Relaxed point defects in CdSnAsP (I212121)

Each is one defect in a periodic cell, named by the atoms that it adds and removes. Nearby atoms may have rearranged, and its site needn't be the most stable one. Unless it was free, the lattice is the bulk crystal's, which may come from another functional.

One interstitial H atom (As8Cd8HP8Sn8), relaxed in r2SCAN+rVV10 with the lattice free:
33
Lattice="6.0245 6.0745 0.0702 6.0181 -6.0682 0.0531 17.9423 -0.0068 -11.6606" pbc="T T T"
P 22.477 -0.062 -11.604
P 25.51 3.081 -11.56
H 24.686 -3.195 -10.816
Sn 21.034 -1.589 -10.195
Cd 24.041 1.444 -10.208
Sn 21.108 4.509 -10.065
Cd 17.776 1.053 -9.925
As 13.557 0.026 -8.73
As 16.556 3.03 -8.703
As 16.661 -3.062 -8.636
As 19.653 -0.081 -8.579
Sn 15.026 1.531 -7.184
Sn 21.114 1.532 -7.117
Cd 18.064 4.575 -7.136
Cd 18.093 -1.552 -7.002
P 13.489 -3.116 -5.824
P 10.54 0.043 -5.79
P 16.547 0.082 -5.753
P 13.582 2.969 -5.678
Cd 15.001 -1.534 -4.475
Cd 9.064 -1.524 -4.379
Sn 12.007 -4.551 -4.342
Sn 12.025 1.495 -4.32
As 7.514 0.028 -2.906
As 10.431 3.006 -2.925
As 10.52 -3.062 -2.79
As 13.55 -0.03 -2.844
Sn 5.907 -1.49 -1.531
Cd 8.987 -4.657 -1.272
Sn 12.089 -1.566 -1.336
Cd 9.028 1.48 -1.276
P 7.688 -2.725 -0.118
P 10.572 -0.1 0.077
